Relaxed surfaces of Zr2Ti2C3 (C2/m)

Miller indices refer to the conventional cell with roughly a = 10.9 Å, b = 3.3 Å, c = 5.5 Å, beta = 104.3°. A slab's termination, or an adsorbate's site, needn't be the most stable one. Unless it was free, the lattice is the bulk crystal's, which may come from another functional.

A (101) slab (12 C, 8 Ti and 8 Zr atoms), relaxed in r2SCAN:
28
Lattice="3.2556 0 0 0 13.3239 0 0 0 21.6409" pbc="T T F"
C 1.628 8.318 7.517
C 1.628 1.778 7.612
Zr 0 10.091 7.567
C 1.628 11.753 7.613
Ti 0 3.074 7.656
Ti 0 7.02 7.678
Zr 0 0.015 7.783
C 0 3.335 9.68
Zr 1.628 5.081 9.675
C 0 6.741 9.713
Ti 1.628 11.478 9.744
Ti 1.628 1.953 9.78
C 0 10.116 9.779
Zr 1.628 8.387 9.882
Zr 0 0.079 11.759
C 1.628 1.725 11.928
Ti 0 6.513 11.861
Ti 0 10.312 11.896
C 1.628 11.674 11.862
Zr 0 3.385 11.966
C 1.628 5.132 11.961
Zr 1.628 8.451 13.858
Ti 1.628 1.447 13.963
Ti 1.628 5.392 13.985
C 0 6.688 14.029
C 0 10.037 14.028
C 0 0.148 14.124
Zr 1.628 11.699 14.073

A (101) slab with H added as an adsorbate (24 C, 1 H, 16 Ti and 16 Zr atoms), relaxed in r2SCAN with the first 28 atoms held:
57
Lattice="6.5112 0 0 0 13.3239 0 0 0 21.6409" pbc="T T F"
C 1.628 8.318 6.267
C 4.883 8.318 6.267
Zr 0 10.091 6.317
Zr 3.256 10.091 6.317
C 1.628 1.778 6.362
C 4.883 1.778 6.362
Ti 0 3.074 6.406
Ti 3.256 3.074 6.406
Ti 0 7.02 6.428
Ti 3.256 7.02 6.428
C 1.628 11.753 6.363
C 4.883 11.753 6.363
Zr 0 0.015 6.533
Zr 3.256 0.015 6.533
C 0 3.335 8.43
C 3.256 3.335 8.43
Zr 1.628 5.081 8.425
Zr 4.883 5.081 8.425
Ti 1.628 1.953 8.53
Ti 4.883 1.953 8.53
C 0 6.741 8.463
C 3.256 6.741 8.463
C 0 10.116 8.529
C 3.256 10.116 8.529
Ti 1.628 11.478 8.494
Ti 4.883 11.478 8.494
Zr 1.628 8.387 8.632
Zr 4.883 8.387 8.632
Zr 0.001 0.069 10.493
Zr 3.256 0.077 10.512
Ti 0 6.506 10.618
Ti 3.256 6.519 10.599
Ti 0 10.314 10.646
Ti 3.256 10.315 10.646
C 1.629 11.676 10.61
C 4.883 11.677 10.61
C 1.629 1.725 10.675
C 4.883 1.725 10.675
Zr 0 3.371 10.72
Zr 3.256 3.389 10.715
C 1.627 5.129 10.715
C 4.885 5.129 10.715
Zr 1.627 8.46 12.598
Zr 4.886 8.46 12.597
Ti 1.606 1.446 12.7
Ti 4.907 1.446 12.7
Ti 1.666 5.422 12.73
Ti 4.847 5.422 12.73
C 0.001 6.672 12.807
C 3.256 6.715 12.784
C 0.001 10.041 12.776
C 3.256 10.04 12.776
Zr 1.63 11.707 12.823
Zr 4.883 11.706 12.823
C 0.001 0.122 12.874
C 3.257 0.153 12.877
H 0.002 2.942 12.866

A (101) slab with N added as an adsorbate (24 C, 1 N, 16 Ti and 16 Zr atoms), relaxed in r2SCAN with the first 28 atoms held:
57
Lattice="6.5112 0 0 0 13.3239 0 0 0 21.6409" pbc="T T F"
C 1.628 8.318 6.267
C 4.883 8.318 6.267
Zr 0 10.091 6.317
Zr 3.256 10.091 6.317
C 1.628 1.778 6.362
C 4.883 1.778 6.362
Ti 0 3.074 6.406
Ti 3.256 3.074 6.406
Ti 0 7.02 6.428
Ti 3.256 7.02 6.428
C 1.628 11.753 6.363
C 4.883 11.753 6.363
Zr 0 0.015 6.533
Zr 3.256 0.015 6.533
C 0 3.335 8.43
C 3.256 3.335 8.43
Zr 1.628 5.081 8.425
Zr 4.883 5.081 8.425
Ti 1.628 1.953 8.53
Ti 4.883 1.953 8.53
C 0 6.741 8.463
C 3.256 6.741 8.463
C 0 10.116 8.529
C 3.256 10.116 8.529
Ti 1.628 11.478 8.494
Ti 4.883 11.478 8.494
Zr 1.628 8.387 8.632
Zr 4.883 8.387 8.632
Zr 3.255 0.083 10.507
Zr 0.003 0.099 10.563
Ti 3.252 6.512 10.606
C 1.622 11.683 10.63
C 4.883 11.674 10.625
C 1.632 1.738 10.666
C 4.884 1.733 10.676
Zr 3.263 3.384 10.745
Zr 6.498 3.375 10.684
C 1.633 5.117 10.7
C 4.884 5.13 10.708
Ti 0.012 6.483 10.659
Ti 3.247 10.311 10.664
Ti 6.51 10.317 10.662
Ti 4.832 1.515 12.728
Ti 1.762 1.639 12.721
Ti 1.769 5.153 12.736
Ti 4.829 5.301 12.739
Zr 1.61 8.393 12.684
Zr 4.879 8.413 12.677
C 3.258 6.642 12.772
C 6.466 6.62 12.796
C 3.244 10.017 12.789
C 6.507 10.019 12.79
Zr 4.88 11.735 12.835
Zr 1.613 11.754 12.837
C 3.261 0.172 12.871
C 6.48 0.202 12.9
N 2.905 3.416 12.923

A (101) slab (24 C, 16 Ti and 16 Zr atoms), relaxed in HSE06+D4 with the first 28 atoms held:
56
Lattice="6.5112 0 0 0 13.3239 0 0 0 21.6409" pbc="T T F"
C 1.628 8.318 6.267
C 4.883 8.318 6.267
Zr 0 10.091 6.317
Zr 3.256 10.091 6.317
C 1.628 1.778 6.362
C 4.883 1.778 6.362
Ti 0 3.074 6.406
Ti 3.256 3.074 6.406
Ti 0 7.02 6.428
Ti 3.256 7.02 6.428
C 1.628 11.753 6.363
C 4.883 11.753 6.363
Zr 0 0.015 6.533
Zr 3.256 0.015 6.533
C 0 3.335 8.43
C 3.256 3.335 8.43
Zr 1.628 5.081 8.425
Zr 4.883 5.081 8.425
Ti 1.628 1.953 8.53
Ti 4.883 1.953 8.53
C 0 6.741 8.463
C 3.256 6.741 8.463
C 0 10.116 8.529
C 3.256 10.116 8.529
Ti 1.628 11.478 8.494
Ti 4.883 11.478 8.494
Zr 1.628 8.387 8.632
Zr 4.883 8.387 8.632
Zr 0 0.085 10.47
Zr 3.256 0.085 10.47
C 1.628 1.726 10.646
C 4.883 1.726 10.646
Ti 0 6.505 10.575
Ti 3.256 6.505 10.575
Ti 0 10.337 10.616
Ti 3.256 10.337 10.616
C 1.628 11.683 10.578
C 4.883 11.683 10.578
Zr 0 3.385 10.695
Zr 3.256 3.385 10.695
C 1.628 5.133 10.69
C 4.883 5.133 10.69
Zr 1.628 8.466 12.543
Zr 4.883 8.466 12.543
Ti 1.628 1.433 12.662
Ti 4.883 1.433 12.662
Ti 1.628 5.413 12.693
Ti 4.883 5.413 12.693
C 0 6.695 12.722
C 3.256 6.695 12.722
C 0 10.039 12.716
C 3.256 10.039 12.716
C 0 0.147 12.825
C 3.256 0.147 12.825
Zr 1.628 11.708 12.771
Zr 4.883 11.708 12.771

A (101) slab with H added as an adsorbate (24 C, 1 H, 16 Ti and 16 Zr atoms), relaxed in HSE06+D4 with the first 28 atoms held:
57
Lattice="6.5112 0 0 0 13.3239 0 0 0 21.6409" pbc="T T F"
C 1.628 8.318 6.267
C 4.883 8.318 6.267
Zr 0 10.091 6.317
Zr 3.256 10.091 6.317
C 1.628 1.778 6.362
C 4.883 1.778 6.362
Ti 0 3.074 6.406
Ti 3.256 3.074 6.406
Ti 0 7.02 6.428
Ti 3.256 7.02 6.428
C 1.628 11.753 6.363
C 4.883 11.753 6.363
Zr 0 0.015 6.533
Zr 3.256 0.015 6.533
C 0 3.335 8.43
C 3.256 3.335 8.43
Zr 1.628 5.081 8.425
Zr 4.883 5.081 8.425
Ti 1.628 1.953 8.53
Ti 4.883 1.953 8.53
C 0 6.741 8.463
C 3.256 6.741 8.463
C 0 10.116 8.529
C 3.256 10.116 8.529
Ti 1.628 11.478 8.494
Ti 4.883 11.478 8.494
Zr 1.628 8.387 8.632
Zr 4.883 8.387 8.632
Zr 0.001 0.073 10.448
Zr 3.256 0.081 10.473
C 1.629 1.724 10.641
C 4.883 1.724 10.641
Ti 0 6.499 10.583
Ti 3.256 6.511 10.561
Ti 0 10.337 10.616
Ti 3.256 10.337 10.615
C 1.63 11.682 10.575
C 4.883 11.682 10.575
Zr 0 3.367 10.703
Zr 3.256 3.386 10.696
C 1.627 5.13 10.694
C 4.885 5.129 10.694
Zr 1.627 8.477 12.527
Zr 4.886 8.477 12.526
Ti 1.597 1.42 12.648
Ti 4.916 1.42 12.648
Ti 1.669 5.453 12.687
Ti 4.844 5.453 12.687
C 0.001 6.677 12.748
C 3.256 6.725 12.727
C 0.001 10.038 12.712
C 3.256 10.039 12.715
C 0.001 0.113 12.824
C 3.257 0.152 12.829
H 0.002 2.868 12.811
Zr 1.629 11.71 12.769
Zr 4.884 11.709 12.769

A (101) slab with N added as an adsorbate (24 C, 1 N, 16 Ti and 16 Zr atoms), relaxed in HSE06+D4 with the first 28 atoms held:
57
Lattice="6.5112 0 0 0 13.3239 0 0 0 21.6409" pbc="T T F"
C 1.628 8.318 6.267
C 4.883 8.318 6.267
Zr 0 10.091 6.317
Zr 3.256 10.091 6.317
C 1.628 1.778 6.362
C 4.883 1.778 6.362
Ti 0 3.074 6.406
Ti 3.256 3.074 6.406
Ti 0 7.02 6.428
Ti 3.256 7.02 6.428
C 1.628 11.753 6.363
C 4.883 11.753 6.363
Zr 0 0.015 6.533
Zr 3.256 0.015 6.533
C 0 3.335 8.43
C 3.256 3.335 8.43
Zr 1.628 5.081 8.425
Zr 4.883 5.081 8.425
Ti 1.628 1.953 8.53
Ti 4.883 1.953 8.53
C 0 6.741 8.463
C 3.256 6.741 8.463
C 0 10.116 8.529
C 3.256 10.116 8.529
Ti 1.628 11.478 8.494
Ti 4.883 11.478 8.494
Zr 1.628 8.387 8.632
Zr 4.883 8.387 8.632
Zr 0.005 0.094 10.508
Zr 3.255 0.087 10.465
C 1.63 1.733 10.633
C 4.885 1.73 10.646
Ti 0.018 6.484 10.613
Ti 3.251 6.506 10.574
Ti 0 10.334 10.628
Ti 3.245 10.331 10.63
C 1.623 11.688 10.596
C 4.882 11.676 10.59
Zr 3.261 3.382 10.728
Zr 6.491 3.376 10.662
C 1.635 5.117 10.674
C 4.883 5.135 10.688
Zr 1.61 8.402 12.622
Zr 4.879 8.427 12.613
Ti 4.862 1.464 12.674
Ti 1.751 1.619 12.664
Ti 1.761 5.151 12.687
Ti 4.864 5.352 12.697
C 3.267 6.648 12.713
C 6.45 6.65 12.737
C 3.243 10.018 12.725
C 6.507 10.019 12.724
C 3.266 0.166 12.822
C 6.474 0.182 12.847
Zr 4.879 11.733 12.781
Zr 1.614 11.757 12.782
N 2.756 3.422 12.872

A (101) slab with N added as an adsorbate (24 C, 1 N, 16 Ti and 16 Zr atoms), relaxed in HSE06+D4 with the first 28 atoms held:
57
Lattice="6.5112 0 0 0 13.3239 0 0 0 21.6409" pbc="T T F"
C 1.628 8.318 6.267
C 4.883 8.318 6.267
Zr 0 10.091 6.317
Zr 3.256 10.091 6.317
C 1.628 1.778 6.362
C 4.883 1.778 6.362
Ti 0 3.074 6.406
Ti 3.256 3.074 6.406
Ti 0 7.02 6.428
Ti 3.256 7.02 6.428
C 1.628 11.753 6.363
C 4.883 11.753 6.363
Zr 0 0.015 6.533
Zr 3.256 0.015 6.533
C 0 3.335 8.43
C 3.256 3.335 8.43
Zr 1.628 5.081 8.425
Zr 4.883 5.081 8.425
Ti 1.628 1.953 8.53
Ti 4.883 1.953 8.53
C 0 6.741 8.463
C 3.256 6.741 8.463
C 0 10.116 8.529
C 3.256 10.116 8.529
Ti 1.628 11.478 8.494
Ti 4.883 11.478 8.494
Zr 1.628 8.387 8.632
Zr 4.883 8.387 8.632
Zr 0 0.089 10.473
Zr 3.256 0.089 10.494
Ti 0 6.523 10.555
Ti 3.256 6.471 10.648
Ti 0 10.326 10.631
Ti 3.256 10.334 10.626
C 1.629 11.679 10.594
C 4.882 11.679 10.594
C 1.629 1.734 10.654
C 4.883 1.734 10.654
Zr 0 3.387 10.731
Zr 3.256 3.377 10.665
C 1.618 5.129 10.677
C 4.893 5.129 10.677
Zr 1.643 8.406 12.634
Zr 4.868 8.406 12.634
Ti 1.591 1.502 12.668
Ti 4.92 1.502 12.668
Ti 1.459 5.232 12.695
Ti 5.052 5.232 12.695
C 0 6.684 12.683
C 3.256 6.668 12.727
C 0 10.024 12.731
C 3.256 10.024 12.727
C 0 0.169 12.835
C 3.256 0.205 12.844
Zr 1.629 11.728 12.78
Zr 4.882 11.728 12.78
N 0 3.783 12.89
